Relaxed structures from a DFT study of the aqueous cleavage of the Hf-O bond of Hf(OH)3-OHf(OH)3 (a cluster model of HfO2) by HF; 3 further explicit waters

They can include metastable forms and fragments. Learned potentials proposed many of the starting structures.

The reactants' complex (1 F, 13 H, 2 Hf and 10 O atoms, singlet), relaxed in B3LYP-D4 in a continuum of water:
26
pbc="F F F"
O -0.798 -0.055 2.203
Hf 1.39 -0.141 1.565
O 3.221 -0.499 0.795
O 1.613 -1.1 3.33
O 0.498 0.624 -0.266
Hf -1.243 0.184 -1.489
O -2.333 0.525 0.196
O -2.747 -0.033 -2.729
O -0.424 1.752 -2.612
F 1.574 2.739 -1.846
O 0.756 -2.134 0.629
O -0.509 -1.711 -1.607
O 1.783 1.73 2.203
H -1.479 0.148 1.483
H 3.458 -1.322 0.346
H 0.671 2.348 -2.263
H -3.282 0.336 0.222
H -3.42 -0.021 -3.415
H -0.831 2.067 -3.431
H -1.149 -0.786 2.734
H 0.254 -2.074 -0.246
H 0.258 -2.739 1.199
H -1.026 -2.419 -2.017
H 0.934 -1.287 3.991
H 1.779 2.516 1.639
H 1.051 1.35 -0.615

The products' complex (1 F, 13 H, 2 Hf and 10 O atoms, singlet), relaxed in B3LYP-D4 in a continuum of water:
26
pbc="F F F"
O -0.705 -1.74 0.835
Hf 0.453 -2.2 -1.032
O 1.415 -2.571 -2.694
O 0.083 -4.108 -0.48
O -1.004 -0.986 -1.815
Hf -0.495 2.348 0.889
O -2.166 3.438 0.656
O 1.332 1.018 1.161
O -0.087 2.93 2.778
F 0.652 3.725 -0.049
O -0.395 1.483 -1.195
O -1.576 0.594 1.261
O 1.947 -1.187 -0.067
H -1.06 -0.782 1.022
H 1.893 -2.751 -3.508
H 0.467 -4.841 -0.982
H -3.074 3.207 0.891
H 1.709 0.939 2.049
H 0.675 2.676 3.316
H -0.38 -2.097 1.675
H -0.649 0.535 -1.441
H 0.29 1.772 -1.817
H -2.536 0.589 1.14
H 1.566 0.164 0.664
H 2.817 -1.127 -0.488
H -1.174 -1.026 -2.767

An intermediate (1 F, 13 H, 2 Hf and 10 O atoms, singlet), relaxed in B3LYP-D4 in a continuum of water:
26
pbc="F F F"
O 1.88 0.38 -0.946
Hf 1.537 -1.57 0.152
O 2.956 -1.103 1.497
O 2.755 -2.412 -1.233
O -0.065 -0.348 0.992
Hf -1.612 1.074 0.363
O 0.006 2.041 -0.53
O -0.9 2.346 2.188
O -2.055 -0.281 -1.112
F -2.682 0.258 1.875
O -0.07 -1.894 -1.434
O -2.96 2.418 -0.145
O 0.905 -3.199 1.16
H 1.159 1.106 -0.847
H 3.651 -0.437 1.414
H 2.525 -2.635 -2.145
H -0.134 2.78 -1.138
H -1.54 2.561 2.886
H -2.614 -0.055 -1.869
H 2.11 0.323 -1.886
H -0.88 -1.281 -1.392
H 0.207 -1.945 -2.362
H -3.606 3.095 -0.359
H -0.423 3.169 1.993
H 0.11 -3.72 0.991
H -0.258 -0.672 1.886
